Relaxed surfaces of VGeSi (P4/nmm)

Miller indices refer to the conventional cell with roughly a = 3.3 Å, c = 7.7 Å. A slab's termination, or an adsorbate's site, needn't be the most stable one. Unless it was free, the lattice is the bulk crystal's, which may come from another functional.

A (001) slab with H added as an adsorbate (32 Ge, 1 H, 32 Si and 32 V atoms), relaxed in r2SCAN with the first 48 atoms held:
97
Lattice="9.5251 0 0 0 9.5645 0 0 0 28.3314" pbc="T T F"
Ge 1.191 0 6.497
Ge 5.953 0 6.497
Ge 3.572 2.391 6.497
Ge 8.335 2.391 6.497
Ge 1.191 4.782 6.497
Ge 5.953 4.782 6.497
Ge 3.572 7.173 6.497
Ge 8.335 7.173 6.497
V 3.572 0 7.246
V 8.335 0 7.246
V 1.191 2.391 7.246
V 5.953 2.391 7.246
V 3.572 4.782 7.246
V 8.335 4.782 7.246
V 1.191 7.173 7.246
V 5.953 7.173 7.246
Si 0 1.196 9.164
Si 2.381 1.196 9.164
Si 4.763 1.196 9.164
Si 7.144 1.196 9.164
Si 0 3.587 9.164
Si 2.381 3.587 9.164
Si 4.763 3.587 9.164
Si 7.144 3.587 9.164
Si 0 5.978 9.164
Si 2.381 5.978 9.164
Si 4.763 5.978 9.164
Si 7.144 5.978 9.164
Si 0 8.369 9.164
Si 2.381 8.369 9.164
Si 4.763 8.369 9.164
Si 7.144 8.369 9.164
V 1.191 0 10.974
V 5.953 0 10.974
V 3.572 2.391 10.974
V 8.335 2.391 10.974
V 1.191 4.782 10.974
V 5.953 4.782 10.974
V 3.572 7.173 10.974
V 8.335 7.173 10.974
Ge 3.572 0 12.145
Ge 8.335 0 12.145
Ge 1.191 2.391 12.145
Ge 5.953 2.391 12.145
Ge 3.572 4.782 12.145
Ge 8.335 4.782 12.145
Ge 1.191 7.173 12.145
Ge 5.953 7.173 12.145
Ge 1.192 0 13.691
Ge 5.951 0 13.691
Ge 3.572 2.39 13.691
Ge 8.335 2.389 13.69
Ge 1.193 4.782 13.69
Ge 5.951 4.782 13.69
Ge 3.572 7.175 13.691
Ge 8.335 7.176 13.69
V 3.572 0 14.857
V 8.335 0 14.856
V 1.191 2.391 14.859
V 5.953 2.391 14.859
V 3.572 4.782 14.856
V 8.335 4.782 14.859
V 1.191 7.173 14.859
V 5.953 7.173 14.859
Si 0.003 1.194 16.668
Si 2.383 1.194 16.682
Si 4.761 1.194 16.682
Si 7.141 1.194 16.668
Si 0 3.587 16.668
Si 2.382 3.584 16.668
Si 4.761 3.584 16.668
Si 7.144 3.587 16.668
Si 0 5.978 16.668
Si 2.382 5.98 16.668
Si 4.761 5.98 16.668
Si 7.144 5.978 16.668
Si 0.003 8.37 16.668
Si 2.383 8.371 16.682
Si 4.761 8.371 16.682
Si 7.141 8.37 16.668
V 1.199 0 18.589
V 5.945 0 18.589
V 3.572 2.385 18.588
V 8.335 2.394 18.588
V 1.188 4.782 18.588
V 5.956 4.782 18.588
V 3.572 7.179 18.588
V 8.335 7.171 18.588
Ge 8.335 0 19.269
Ge 1.213 2.368 19.332
Ge 5.931 2.368 19.332
Ge 3.572 4.782 19.273
Ge 8.335 4.782 19.348
Ge 1.213 7.196 19.332
Ge 5.931 7.196 19.332
Ge 3.572 0 19.739
H 3.572 0 21.282

A (001) slab with H added as an adsorbate (32 Ge, 1 H, 32 Si and 32 V atoms), relaxed in r2SCAN with the first 48 atoms held:
97
Lattice="9.5251 0 0 0 9.5645 0 0 0 28.3314" pbc="T T F"
Ge 1.191 0 6.497
Ge 5.953 0 6.497
Ge 3.572 2.391 6.497
Ge 8.335 2.391 6.497
Ge 1.191 4.782 6.497
Ge 5.953 4.782 6.497
Ge 3.572 7.173 6.497
Ge 8.335 7.173 6.497
V 3.572 0 7.246
V 8.335 0 7.246
V 1.191 2.391 7.246
V 5.953 2.391 7.246
V 3.572 4.782 7.246
V 8.335 4.782 7.246
V 1.191 7.174 7.246
V 5.953 7.174 7.246
Si 0 1.196 9.164
Si 2.381 1.196 9.164
Si 4.763 1.196 9.164
Si 7.144 1.196 9.164
Si 0 3.587 9.164
Si 2.381 3.587 9.164
Si 4.763 3.587 9.164
Si 7.144 3.587 9.164
Si 0 5.978 9.164
Si 2.381 5.978 9.164
Si 4.763 5.978 9.164
Si 7.144 5.978 9.164
Si 0 8.369 9.164
Si 2.381 8.369 9.164
Si 4.763 8.369 9.164
Si 7.144 8.369 9.164
V 1.191 0 10.974
V 5.953 0 10.974
V 3.572 2.391 10.974
V 8.335 2.391 10.974
V 1.191 4.782 10.974
V 5.953 4.782 10.974
V 3.572 7.173 10.974
V 8.335 7.173 10.974
Ge 3.572 0 12.145
Ge 8.335 0 12.145
Ge 1.191 2.391 12.145
Ge 5.953 2.391 12.145
Ge 3.572 4.782 12.145
Ge 8.335 4.782 12.145
Ge 1.191 7.173 12.145
Ge 5.953 7.173 12.145
Ge 1.19 0 13.691
Ge 5.953 0 13.691
Ge 3.572 2.391 13.69
Ge 8.334 2.391 13.691
Ge 1.19 4.782 13.691
Ge 5.953 4.782 13.691
Ge 3.572 7.173 13.689
Ge 8.335 7.173 13.69
V 8.334 0 14.858
V 1.19 2.391 14.857
V 5.953 2.391 14.857
V 3.572 4.784 14.857
V 8.334 4.782 14.858
V 1.192 7.173 14.857
V 5.953 7.173 14.857
V 3.572 9.563 14.857
Si 0.001 1.194 16.672
Si 2.38 1.196 16.665
Si 4.762 1.196 16.666
Si 7.142 1.195 16.672
Si 0.001 3.588 16.672
Si 2.38 3.586 16.666
Si 4.762 3.586 16.666
Si 7.142 3.588 16.672
Si 0 5.977 16.666
Si 2.379 5.975 16.666
Si 4.765 5.975 16.666
Si 7.144 5.977 16.666
Si 0 8.369 16.666
Si 2.379 8.371 16.666
Si 4.765 8.371 16.666
Si 7.144 8.369 16.667
V 1.184 0.007 18.574
V 5.959 0.007 18.574
V 3.571 2.391 18.598
V 8.334 2.391 18.6
V 1.184 4.775 18.574
V 5.959 4.775 18.574
V 8.335 7.174 18.6
V 3.572 7.174 18.656
Ge 3.572 0.006 19.297
Ge 8.334 0.001 19.335
Ge 1.189 2.391 19.335
Ge 5.953 2.391 19.335
Ge 3.572 4.776 19.297
Ge 8.334 4.781 19.335
Ge 1.187 7.173 19.297
Ge 5.958 7.173 19.298
H 3.57 7.173 20.339

A (001) slab (32 Ge, 32 Si and 32 V atoms), relaxed in r2SCAN with the first 48 atoms held:
96
Lattice="9.5251 0 0 0 9.5645 0 0 0 28.3314" pbc="T T F"
Ge 1.191 0 6.497
Ge 5.953 0 6.497
Ge 3.572 2.391 6.497
Ge 8.335 2.391 6.497
Ge 1.191 4.782 6.497
Ge 5.953 4.782 6.497
Ge 3.572 7.173 6.497
Ge 8.335 7.173 6.497
V 3.572 0 7.246
V 8.335 0 7.246
V 1.191 2.391 7.246
V 5.953 2.391 7.246
V 3.572 4.782 7.246
V 8.335 4.782 7.246
V 1.191 7.173 7.246
V 5.953 7.173 7.246
Si 0 1.196 9.164
Si 2.381 1.196 9.164
Si 4.763 1.196 9.164
Si 7.144 1.196 9.164
Si 0 3.587 9.164
Si 2.381 3.587 9.164
Si 4.763 3.587 9.164
Si 7.144 3.587 9.164
Si 0 5.978 9.164
Si 2.381 5.978 9.164
Si 4.763 5.978 9.164
Si 7.144 5.978 9.164
Si 0 8.369 9.164
Si 2.381 8.369 9.164
Si 4.763 8.369 9.164
Si 7.144 8.369 9.164
V 1.191 0 10.974
V 5.953 0 10.974
V 3.572 2.391 10.974
V 8.335 2.391 10.974
V 1.191 4.782 10.974
V 5.953 4.782 10.974
V 3.572 7.173 10.974
V 8.335 7.173 10.974
Ge 3.572 0 12.145
Ge 8.335 0 12.145
Ge 1.191 2.391 12.145
Ge 5.953 2.391 12.145
Ge 3.572 4.782 12.145
Ge 8.335 4.782 12.145
Ge 1.191 7.173 12.145
Ge 5.953 7.173 12.145
Ge 1.191 0 13.69
Ge 5.953 0 13.69
Ge 3.572 2.391 13.69
Ge 8.335 2.391 13.69
Ge 1.191 4.782 13.69
Ge 5.953 4.782 13.69
Ge 3.572 7.174 13.69
Ge 8.335 7.174 13.69
V 3.572 0 14.861
V 8.335 0 14.861
V 1.191 2.391 14.861
V 5.953 2.391 14.861
V 3.572 4.782 14.861
V 8.335 4.782 14.861
V 1.191 7.174 14.861
V 5.953 7.174 14.861
Si 0 1.195 16.671
Si 2.381 1.195 16.672
Si 4.762 1.195 16.672
Si 7.144 1.195 16.671
Si 0 3.586 16.671
Si 2.381 3.587 16.671
Si 4.762 3.587 16.671
Si 7.144 3.586 16.671
Si 0 5.978 16.671
Si 2.381 5.978 16.671
Si 4.762 5.978 16.671
Si 7.144 5.978 16.671
Si 0 8.369 16.671
Si 2.381 8.369 16.672
Si 4.762 8.369 16.672
Si 7.144 8.369 16.671
V 1.19 0 18.591
V 5.953 0 18.591
V 3.572 2.391 18.59
V 8.335 2.391 18.591
V 1.191 4.782 18.591
V 5.953 4.782 18.591
V 3.572 7.173 18.59
V 8.335 7.173 18.591
Ge 3.572 0 19.333
Ge 8.335 0 19.334
Ge 1.19 2.392 19.337
Ge 5.954 2.392 19.337
Ge 3.572 4.782 19.334
Ge 8.335 4.782 19.336
Ge 1.19 7.173 19.337
Ge 5.954 7.173 19.337

A (001) slab with Cl added as an adsorbate (1 Cl, 32 Ge, 32 Si and 32 V atoms), relaxed in r2SCAN with the first 48 atoms held:
97
Lattice="9.5251 0 0 0 9.5645 0 0 0 28.3314" pbc="T T F"
Ge 1.191 0 6.497
Ge 5.953 0 6.497
Ge 3.572 2.391 6.497
Ge 8.335 2.391 6.497
Ge 1.191 4.782 6.497
Ge 5.953 4.782 6.497
Ge 3.572 7.173 6.497
Ge 8.335 7.173 6.497
V 3.572 0 7.246
V 8.335 0 7.246
V 1.191 2.391 7.246
V 5.953 2.391 7.246
V 3.572 4.782 7.246
V 8.335 4.782 7.246
V 1.191 7.174 7.246
V 5.953 7.174 7.246
Si 0 1.196 9.164
Si 2.381 1.196 9.164
Si 4.763 1.196 9.164
Si 7.144 1.196 9.164
Si 0 3.587 9.164
Si 2.381 3.587 9.164
Si 4.763 3.587 9.164
Si 7.144 3.587 9.164
Si 0 5.978 9.164
Si 2.381 5.978 9.164
Si 4.763 5.978 9.164
Si 7.144 5.978 9.164
Si 0 8.369 9.164
Si 2.381 8.369 9.164
Si 4.763 8.369 9.164
Si 7.144 8.369 9.164
V 1.191 0 10.974
V 5.953 0 10.974
V 3.572 2.391 10.974
V 8.335 2.391 10.974
V 1.191 4.782 10.974
V 5.953 4.782 10.974
V 3.572 7.173 10.974
V 8.335 7.173 10.974
Ge 3.572 0 12.145
Ge 8.335 0 12.145
Ge 1.191 2.391 12.145
Ge 5.953 2.391 12.145
Ge 3.572 4.782 12.145
Ge 8.335 4.782 12.145
Ge 1.191 7.173 12.145
Ge 5.953 7.173 12.145
Ge 1.191 0 13.691
Ge 5.953 0 13.691
Ge 3.572 2.391 13.691
Ge 8.335 2.389 13.692
Ge 1.193 4.782 13.691
Ge 5.951 4.782 13.691
Ge 3.572 7.173 13.691
Ge 8.335 7.176 13.692
V 3.572 0 14.857
V 8.335 0 14.857
V 1.192 2.39 14.859
V 5.952 2.39 14.859
V 3.572 4.782 14.857
V 8.335 4.782 14.857
V 1.192 7.174 14.859
V 5.952 7.174 14.859
Si 0.002 1.194 16.667
Si 2.384 1.193 16.677
Si 4.76 1.193 16.677
Si 7.142 1.194 16.667
Si 0 3.587 16.665
Si 2.383 3.584 16.668
Si 4.761 3.584 16.668
Si 7.144 3.587 16.665
Si 0 5.978 16.665
Si 2.383 5.98 16.668
Si 4.761 5.98 16.668
Si 7.144 5.978 16.665
Si 0.002 8.37 16.668
Si 2.383 8.371 16.677
Si 4.76 8.371 16.677
Si 7.142 8.37 16.668
V 1.198 0 18.592
V 5.946 0 18.592
V 3.572 2.385 18.591
V 8.335 2.393 18.587
V 1.189 4.782 18.587
V 5.955 4.782 18.587
V 3.572 7.18 18.591
V 8.335 7.172 18.587
Ge 8.335 0 19.285
Ge 1.203 2.379 19.322
Ge 5.941 2.379 19.322
Ge 3.572 4.782 19.289
Ge 8.335 4.782 19.341
Ge 1.203 7.186 19.323
Ge 5.941 7.186 19.323
Ge 3.572 0 19.625
Cl 3.572 0 21.845

A (001) slab with Cl added as an adsorbate (1 Cl, 32 Ge, 32 Si and 32 V atoms), relaxed in r2SCAN with the first 48 atoms held:
97
Lattice="9.5251 0 0 0 9.5645 0 0 0 28.3314" pbc="T T F"
Ge 1.191 0 6.497
Ge 5.953 0 6.497
Ge 3.572 2.391 6.497
Ge 8.335 2.391 6.497
Ge 1.191 4.782 6.497
Ge 5.953 4.782 6.497
Ge 3.572 7.173 6.497
Ge 8.335 7.173 6.497
V 3.572 0 7.246
V 8.335 0 7.246
V 1.191 2.391 7.246
V 5.953 2.391 7.246
V 3.572 4.782 7.246
V 8.335 4.782 7.246
V 1.191 7.173 7.246
V 5.953 7.173 7.246
Si 0 1.196 9.164
Si 2.381 1.196 9.164
Si 4.763 1.196 9.164
Si 7.144 1.196 9.164
Si 0 3.587 9.164
Si 2.381 3.587 9.164
Si 4.763 3.587 9.164
Si 7.144 3.587 9.164
Si 0 5.978 9.164
Si 2.381 5.978 9.164
Si 4.763 5.978 9.164
Si 7.144 5.978 9.164
Si 0 8.369 9.164
Si 2.381 8.369 9.164
Si 4.763 8.369 9.164
Si 7.144 8.369 9.164
V 1.191 0 10.974
V 5.953 0 10.974
V 3.572 2.391 10.974
V 8.335 2.391 10.974
V 1.191 4.782 10.974
V 5.953 4.782 10.974
V 3.572 7.173 10.974
V 8.335 7.173 10.974
Ge 3.572 0 12.145
Ge 8.335 0 12.145
Ge 1.191 2.391 12.145
Ge 5.953 2.391 12.145
Ge 3.572 4.782 12.145
Ge 8.335 4.782 12.145
Ge 1.191 7.173 12.145
Ge 5.953 7.173 12.145
Ge 3.572 2.391 13.693
Ge 8.335 2.391 13.692
Ge 1.193 4.784 13.693
Ge 5.951 4.784 13.693
Ge 3.572 7.173 13.69
Ge 8.335 7.173 13.693
Ge 1.193 9.562 13.693
Ge 5.951 9.562 13.693
V 8.335 0 14.858
V 1.19 2.391 14.858
V 5.953 2.391 14.858
V 3.572 4.785 14.857
V 8.335 4.782 14.858
V 1.193 7.173 14.857
V 5.951 7.173 14.857
V 3.572 9.562 14.857
Si 0.002 1.194 16.669
Si 2.382 1.194 16.666
Si 4.762 1.194 16.666
Si 7.142 1.194 16.669
Si 0.002 3.589 16.669
Si 2.382 3.588 16.666
Si 4.762 3.588 16.666
Si 7.142 3.589 16.669
Si 0.002 5.979 16.666
Si 2.385 5.981 16.672
Si 4.759 5.981 16.672
Si 7.142 5.979 16.666
Si 0.002 8.368 16.666
Si 2.385 8.365 16.672
Si 4.759 8.365 16.672
Si 7.142 8.368 16.666
V 1.188 0.003 18.58
V 5.955 0.003 18.58
V 3.572 2.391 18.592
V 8.335 2.391 18.599
V 1.188 4.779 18.58
V 5.955 4.779 18.58
V 3.572 7.173 18.638
V 8.335 7.173 18.593
Ge 3.572 0.014 19.305
Ge 8.335 0.002 19.323
Ge 1.189 2.391 19.323
Ge 5.955 2.391 19.323
Ge 3.572 4.768 19.305
Ge 8.335 4.781 19.323
Ge 1.177 7.173 19.305
Ge 5.967 7.173 19.305
Cl 3.572 7.173 21.231
